Relaxed surfaces of PaPt3 (P63/mmc)

Miller indices refer to the conventional cell with roughly a = 5.8 Å, c = 5.0 Å. A slab's termination, or an adsorbate's site, needn't be the most stable one. Unless it was free, the lattice is the bulk crystal's, which may come from another functional.

A (0001) slab (4 Pa and 12 Pt atoms), relaxed in RPBE:
16
Lattice="5.7845 0 0 -2.8923 5.0096 0 0 0 23.1905" pbc="T T F"
Pt 1.456 0.841 7.834
Pt 4.329 0.841 7.834
Pa 0 3.34 7.848
Pt 2.892 3.328 7.834
Pt 0 1.668 10.345
Pa 2.892 1.67 10.281
Pt -1.448 4.176 10.345
Pt 1.448 4.176 10.345
Pt 1.445 0.834 12.846
Pt 4.34 0.834 12.846
Pt 2.892 3.342 12.846
Pa 0 3.34 12.91
Pa 2.892 1.67 15.343
Pt 0 1.681 15.357
Pt -1.436 4.169 15.357
Pt 1.436 4.169 15.357

A (0001) slab with C added as an adsorbate (1 C, 12 Pa and 36 Pt atoms), relaxed in RPBE with the first 24 atoms held:
49
Lattice="0 10.0191 0 -8.6768 5.0096 0 0 0 23.1905" pbc="T T F"
Pt -1.456 0.841 6.584
Pa -5.785 3.34 6.598
Pt -2.892 3.328 6.584
Pa 0 3.34 6.598
Pt -7.221 5.85 6.584
Pt -4.348 5.85 6.584
Pt -1.436 5.85 6.584
Pt -5.785 8.338 6.584
Pa -2.892 8.349 6.598
Pt 0 8.338 6.584
Pt -7.241 10.86 6.584
Pt -4.329 10.86 6.584
Pa -2.892 1.67 9.031
Pa -5.785 6.679 9.031
Pa 0 6.679 9.031
Pt 0 1.668 9.095
Pt -7.232 4.176 9.095
Pt -4.337 4.176 9.095
Pt -1.448 4.176 9.095
Pt -2.892 6.678 9.095
Pt -7.229 9.185 9.095
Pt -4.34 9.185 9.095
Pt -1.445 9.185 9.095
Pt -5.785 11.687 9.095
Pt -1.43 0.833 11.585
Pt -2.892 3.312 11.582
Pt -4.329 5.831 11.585
Pt -1.456 5.832 11.582
Pt -7.207 5.858 11.582
Pt -5.789 8.363 11.582
Pt -7.254 10.867 11.582
Pt -4.353 10.852 11.583
Pt -8.672 13.373 11.582
Pa -5.785 3.339 11.669
Pa 0.001 3.34 11.669
Pa -2.892 8.349 11.71
Pt -4.328 4.057 14.14
Pt -1.458 4.056 14.141
Pt -7.134 4.244 14.142
Pt -2.892 6.413 14.134
Pt -8.569 6.729 14.14
Pa -5.768 6.691 14.101
Pa -0.019 6.69 14.1
Pt -7.329 9.254 14.14
Pt -4.569 9.317 14.135
Pt -1.216 9.317 14.134
Pt -5.895 11.739 14.138
Pa -2.893 11.669 14.102
C -2.893 8.349 14.514

A (0001) slab with C added as an adsorbate (1 C, 12 Pa and 36 Pt atoms), relaxed in RPBE with the first 24 atoms held:
49
Lattice="0 10.0191 0 -8.6768 5.0096 0 0 0 23.1905" pbc="T T F"
Pt -1.456 0.841 6.584
Pa -5.785 3.34 6.598
Pt -2.892 3.328 6.584
Pa 0 3.34 6.598
Pt -7.221 5.85 6.584
Pt -4.348 5.85 6.584
Pt -1.436 5.85 6.584
Pt -5.785 8.338 6.584
Pa -2.892 8.349 6.598
Pt 0 8.338 6.584
Pt -7.241 10.86 6.584
Pt -4.329 10.86 6.584
Pa -2.892 1.67 9.031
Pa -5.785 6.679 9.031
Pa 0 6.679 9.031
Pt 0 1.668 9.095
Pt -7.232 4.176 9.095
Pt -4.337 4.176 9.095
Pt -1.448 4.176 9.095
Pt -2.892 6.678 9.095
Pt -7.229 9.185 9.095
Pt -4.34 9.185 9.095
Pt -1.445 9.185 9.095
Pt -5.785 11.687 9.095
Pt -2.878 3.338 11.566
Pt -7.254 5.83 11.571
Pt -4.346 5.832 11.566
Pt -1.452 5.857 11.566
Pt -5.799 8.347 11.566
Pt 0 8.375 11.571
Pt -4.331 10.841 11.566
Pt -1.423 10.839 11.571
Pt -7.225 10.866 11.566
Pa -5.785 3.339 11.747
Pa 0 3.338 11.745
Pa -2.892 8.349 11.747
Pa -5.921 6.599 13.991
Pa 0 6.839 13.993
Pa -2.756 11.609 13.991
Pt -4.274 4.105 14.12
Pt -1.42 4.261 14.115
Pt -2.982 6.655 14.118
Pt -4.402 9.115 14.12
Pt -7.257 9.271 14.115
Pt -5.695 11.665 14.118
Pt 0 1.977 14.788
Pt -1.714 9.028 14.792
Pt -6.962 14.037 14.792
C 0 10.016 14.969

A (0001) slab with O added as an adsorbate (1 O, 12 Pa and 36 Pt atoms), relaxed in RPBE with the first 24 atoms held:
49
Lattice="0 10.0191 0 -8.6768 5.0096 0 0 0 23.1905" pbc="T T F"
Pt -1.456 0.841 6.584
Pa -5.785 3.34 6.598
Pt -2.892 3.328 6.584
Pa 0 3.34 6.598
Pt -7.221 5.85 6.584
Pt -4.348 5.85 6.584
Pt -1.436 5.85 6.584
Pt -5.785 8.338 6.584
Pa -2.892 8.349 6.598
Pt 0 8.338 6.584
Pt -7.241 10.86 6.584
Pt -4.329 10.86 6.584
Pa -2.892 1.67 9.031
Pa -5.785 6.679 9.031
Pa 0 6.679 9.031
Pt 0 1.668 9.095
Pt -7.232 4.176 9.095
Pt -4.337 4.176 9.095
Pt -1.448 4.176 9.095
Pt -2.892 6.678 9.095
Pt -7.229 9.185 9.095
Pt -4.34 9.185 9.095
Pt -1.445 9.185 9.095
Pt -5.785 11.687 9.095
Pt -2.881 3.344 11.572
Pa -5.785 3.363 11.631
Pt -7.227 5.847 11.597
Pt -4.343 5.847 11.597
Pt -1.444 5.832 11.572
Pa -8.656 8.337 11.631
Pt -5.785 8.344 11.598
Pa -2.913 8.337 11.631
Pt -0.011 8.353 11.572
Pt -1.448 10.842 11.572
Pt -7.222 10.861 11.572
Pt -4.348 10.862 11.572
Pt -0.051 1.696 14.042
Pt -4.336 4.117 14.042
Pt -2.842 6.705 14.042
Pt -7.279 9.214 14.042
Pt -4.291 9.214 14.041
Pt -7.233 14.136 14.042
Pa -2.892 1.669 14.093
Pt -1.435 4.167 14.056
Pa 0 6.679 14.092
Pt -1.458 9.177 14.056
Pt -5.785 11.702 14.056
Pa -5.785 6.679 14.658
O -5.785 6.68 16.483

A (0001) slab (12 Pa and 36 Pt atoms), relaxed in RPBE with the first 24 atoms held:
48
Lattice="0 10.0191 0 -8.6768 5.0096 0 0 0 23.1905" pbc="T T F"
Pt -1.456 0.841 6.584
Pa -5.785 3.34 6.598
Pt -2.892 3.328 6.584
Pa 0 3.34 6.598
Pt -7.221 5.85 6.584
Pt -4.348 5.85 6.584
Pt -1.436 5.85 6.584
Pt -5.785 8.338 6.584
Pa -2.892 8.349 6.598
Pt 0 8.338 6.584
Pt -7.241 10.86 6.584
Pt -4.329 10.86 6.584
Pa -2.892 1.67 9.031
Pa -5.785 6.679 9.031
Pa 0 6.679 9.031
Pt 0 1.668 9.095
Pt -7.232 4.176 9.095
Pt -4.337 4.176 9.095
Pt -1.448 4.176 9.095
Pt -2.892 6.678 9.095
Pt -7.229 9.185 9.095
Pt -4.34 9.185 9.095
Pt -1.445 9.185 9.095
Pt -5.785 11.687 9.095
Pt -1.444 0.833 11.594
Pt -2.892 3.342 11.594
Pt -7.234 5.842 11.595
Pt -4.335 5.842 11.595
Pt -1.448 5.843 11.594
Pt -5.785 8.353 11.595
Pt 0 8.352 11.594
Pt -7.228 10.853 11.594
Pt -4.341 10.853 11.594
Pa -5.785 3.34 11.653
Pa 0 3.339 11.653
Pa -2.893 8.349 11.653
Pa -2.892 1.669 14.094
Pt -0.001 1.682 14.099
Pt -4.349 4.167 14.099
Pt -1.434 4.167 14.1
Pa -5.785 6.679 14.091
Pt -2.891 6.692 14.099
Pa 0 6.679 14.093
Pt -7.242 9.178 14.099
Pt -4.327 9.178 14.099
Pt -1.459 9.177 14.099
Pt -5.785 11.703 14.099
Pt -7.22 14.186 14.1
